Relaxed surfaces of BaO2 (I4/mmm)

Miller indices refer to the conventional cell with roughly a = 3.8 Å, c = 6.8 Å. A slab's termination, or an adsorbate's site, needn't be the most stable one. Unless it was free, the lattice is the bulk crystal's, which may come from another functional.

A (001) slab (5 Ba and 10 O atoms), relaxed in r2SCAN+rVV10:
15
Lattice="3.791 0 0 0 3.791 0 0 0 30.9066" pbc="T T F"
O 0 0 7.898
Ba 1.896 1.896 8.668
O 0 0 9.388
O 1.896 1.896 11.306
Ba 0 0 12.044
O 1.896 1.896 12.784
O 0 0 14.714
Ba 1.896 1.896 15.453
O 0 0 16.193
O 1.896 1.896 18.122
Ba 0 0 18.863
O 1.896 1.896 19.6
O 0 0 21.518
Ba 1.896 1.896 22.238
O 0 0 23.008
